Relaxed structures from a DFT study of MoO(OH)Cl2 adsorbed on Si-terminated Mo5Si3(110)

They can include metastable forms and reference structures, such as a clean host or a free molecule. Learned potentials proposed many of the starting structures, and made any amorphous part.

A slab (Cl2HMo31O2Si24), relaxed in rev-vdW-DF2 with the first 21 atoms held:
60
Lattice="10.0396 0 0 -0.743 10.012 0 0 0 22.5" pbc="T T F"
Si 9.141 0.834 6
Si 7.344 2.503 6
Si 5.547 4.172 6
Si 3.75 5.84 6
Si 1.953 7.509 6
Si 0.156 9.178 6
Mo 6.842 0.161 7.01
Mo 1.4 1.508 7.01
Mo 3.248 3.498 7.01
Mo 7.846 4.845 7.01
Mo -0.346 6.835 7.01
Mo 4.251 8.183 7.01
Si 4.121 0.834 7.129
Si 0.527 4.172 7.129
Si 6.973 7.509 7.129
Mo 8.93 2.409 8.058
Mo 5.758 2.597 8.058
Mo 5.335 5.746 8.058
Mo 2.164 5.935 8.058
Mo 1.741 9.083 8.058
Mo 8.61 9.272 8.058
Mo 5.018 0.028 9.415
Si 7.503 0.85 9.384
Si 0.746 0.853 9.433
Mo 3.227 1.654 9.439
Mo 1.41 3.334 9.418
Si 7.243 4.149 9.409
Si 3.865 4.175 9.387
Mo 9.665 5.007 9.395
Mo 7.861 6.685 9.445
Si 0.269 7.522 9.382
Si 3.647 7.534 9.361
Mo 6.096 8.337 9.403
Mo 5.697 2.625 10.742
Mo 5.38 5.744 10.731
Mo 2.212 5.99 10.711
Mo 1.748 9.102 10.717
Mo 8.63 9.236 10.797
Mo 8.926 2.43 10.858
Si 0.59 4.328 11.607
Mo 6.796 0.144 11.691
Mo 4.263 8.189 11.722
Si 4.148 0.797 11.8
Mo 3.21 3.474 11.802
Mo 7.842 4.94 11.826
Mo -0.35 6.842 11.82
Si 6.917 7.572 11.801
Mo 1.414 1.456 11.928
Si 5.527 4.212 12.8
Si 3.781 5.854 12.757
Si 2.006 7.513 12.769
Si 0.28 9.142 12.792
Si 7.151 2.355 12.883
Si 9.044 0.567 12.961
Mo 9.639 3.027 13.371
Cl 2.004 2.677 14.031
Cl 8.948 5.627 13.958
O 7.925 2.723 14.335
O 8.118 9.973 14.524
H 8.34 0.561 15.091

A slab (Cl2HMo31O2Si24), relaxed in rev-vdW-DF2 with the first 21 atoms held:
60
Lattice="10.0396 0 0 -0.743 10.012 0 0 0 22.5" pbc="T T F"
Si 9.141 0.834 6
Si 7.344 2.503 6
Si 5.547 4.172 6
Si 3.75 5.84 6
Si 1.953 7.509 6
Si 0.156 9.178 6
Mo 6.842 0.161 7.01
Mo 1.4 1.508 7.01
Mo 3.248 3.498 7.01
Mo 7.846 4.845 7.01
Mo -0.346 6.835 7.01
Mo 4.251 8.183 7.01
Si 4.121 0.834 7.129
Si 0.527 4.172 7.129
Si 6.973 7.509 7.129
Mo 8.93 2.409 8.058
Mo 5.758 2.597 8.058
Mo 5.335 5.746 8.058
Mo 2.164 5.935 8.058
Mo 1.741 9.083 8.058
Mo 8.61 9.272 8.058
Mo 4.996 0.016 9.429
Si 0.777 0.834 9.41
Si 7.468 0.823 9.365
Mo 1.413 3.348 9.424
Si 3.867 4.18 9.416
Si 7.201 4.183 9.38
Mo 9.648 5.012 9.355
Mo 7.848 6.689 9.448
Si 0.282 7.505 9.411
Si 3.644 7.502 9.373
Mo 6.09 8.334 9.418
Mo 3.226 1.66 9.455
Mo 5.755 2.575 10.704
Mo 2.17 5.975 10.705
Mo 8.629 9.24 10.746
Mo 8.896 2.383 10.751
Mo 5.357 5.728 10.797
Mo 1.729 9.122 10.76
Si 0.353 4.232 11.562
Mo 6.829 0.142 11.715
Mo 4.237 8.193 11.724
Si 4.154 0.807 11.829
Mo 7.811 4.839 11.815
Si 6.905 7.554 11.806
Mo 1.409 1.575 11.867
Mo 3.295 3.489 11.876
Mo -0.415 6.823 11.867
Si 9.113 0.819 12.765
Si 7.317 2.445 12.783
Si 5.56 4.055 12.785
Si 2.041 7.552 12.832
Si 0.134 9.212 12.797
Si 3.888 5.912 12.939
O 1.933 3.045 13.327
Mo 1.58 5.045 13.436
Cl 9 5.597 13.995
O 1.7 6.98 14.497
H 0.838 7.323 14.819
Cl 4.734 6.08 14.946

A slab (Cl2HMo31O2Si24), relaxed in rev-vdW-DF2 with the first 21 atoms held:
60
Lattice="10.0396 0 0 -0.743 10.012 0 0 0 22.5" pbc="T T F"
Si 9.141 0.834 6
Si 7.344 2.503 6
Si 5.547 4.172 6
Si 3.75 5.84 6
Si 1.953 7.509 6
Si 0.156 9.178 6
Mo 6.842 0.161 7.01
Mo 1.4 1.508 7.01
Mo 3.248 3.498 7.01
Mo 7.846 4.845 7.01
Mo -0.346 6.835 7.01
Mo 4.251 8.183 7.01
Si 4.121 0.834 7.129
Si 0.527 4.172 7.129
Si 6.973 7.509 7.129
Mo 8.93 2.409 8.058
Mo 5.758 2.597 8.058
Mo 5.335 5.746 8.058
Mo 2.164 5.935 8.058
Mo 1.741 9.083 8.058
Mo 8.61 9.272 8.058
Mo 4.998 0.017 9.436
Si 0.784 0.828 9.374
Si 7.467 0.826 9.405
Mo 3.227 1.659 9.409
Mo 1.406 3.358 9.421
Si 3.878 4.174 9.373
Si 7.222 4.171 9.405
Mo 9.665 4.99 9.448
Si 0.275 7.499 9.397
Si 3.612 7.513 9.378
Mo 6.052 8.343 9.378
Mo 7.851 6.689 9.461
Mo 5.769 2.58 10.728
Mo 2.149 5.927 10.725
Mo 8.617 9.274 10.71
Mo 8.925 2.42 10.757
Mo 5.317 5.753 10.77
Mo 1.763 9.04 10.758
Mo 1.397 1.507 11.731
Mo 3.231 3.485 11.717
Si 6.802 7.614 11.658
Si 4.048 0.888 11.772
Si 0.567 4.125 11.806
Mo -0.318 6.805 11.847
Mo 4.194 8.195 11.818
Mo 6.778 0.154 11.886
Mo 7.808 4.848 11.862
Si 9.191 0.86 12.821
Si 7.287 2.521 12.781
Si 5.49 4.16 12.775
Si 3.705 5.8 12.793
Si 1.935 7.446 12.843
Si 0.219 9.226 12.805
O 8.351 6.302 13.196
Mo 8.084 8.393 13.593
Cl 5.187 9.086 13.964
O 8.843 0.464 14.494
H 9.575 0.479 15.146
Cl 8.43 7.759 15.805

A slab (Cl2HMo31O2Si24), relaxed in rev-vdW-DF2 with the first 21 atoms held:
60
Lattice="10.0396 0 0 -0.743 10.012 0 0 0 22.5" pbc="T T F"
Si 9.141 0.834 6
Si 7.344 2.503 6
Si 5.547 4.172 6
Si 3.75 5.84 6
Si 1.953 7.509 6
Si 0.156 9.178 6
Mo 6.842 0.161 7.01
Mo 1.4 1.508 7.01
Mo 3.248 3.498 7.01
Mo 7.846 4.845 7.01
Mo -0.346 6.835 7.01
Mo 4.251 8.183 7.01
Si 4.121 0.834 7.129
Si 0.527 4.172 7.129
Si 6.973 7.509 7.129
Mo 8.93 2.409 8.058
Mo 5.758 2.597 8.058
Mo 5.335 5.746 8.058
Mo 2.164 5.935 8.058
Mo 1.741 9.083 8.058
Mo 8.61 9.272 8.058
Si 0.768 0.844 9.374
Si 7.459 0.829 9.397
Mo 3.245 1.651 9.421
Mo 1.416 3.342 9.409
Si 3.876 4.176 9.373
Si 7.225 4.158 9.378
Mo -0.353 4.985 9.436
Mo 7.873 6.653 9.378
Si 0.271 7.508 9.405
Si 3.625 7.512 9.405
Mo 4.262 10.009 9.447
Mo 6.09 8.324 9.461
Mo 5.752 2.582 10.726
Mo 2.146 5.945 10.728
Mo 8.611 9.282 10.71
Mo 8.886 2.427 10.758
Mo 5.344 5.728 10.77
Mo 1.754 9.08 10.758
Mo 1.4 1.506 11.73
Mo 3.236 3.482 11.717
Si 7.092 7.347 11.657
Mo 6.811 0.185 11.849
Si 4.073 0.871 11.807
Si 0.586 4.103 11.772
Mo 7.861 4.789 11.819
Mo -0.348 6.771 11.887
Mo 4.255 8.147 11.861
Si 9.186 0.901 12.806
Si 7.284 2.48 12.843
Si 5.51 4.124 12.792
Si 3.743 5.785 12.775
Si 1.975 7.454 12.781
Si 0.178 9.23 12.822
O 5.667 8.797 13.196
Mo 7.775 8.681 13.592
Cl 8.676 5.845 13.965
O -0.187 8.857 14.496
H -0.233 9.593 15.143
Cl 7.115 8.998 15.8
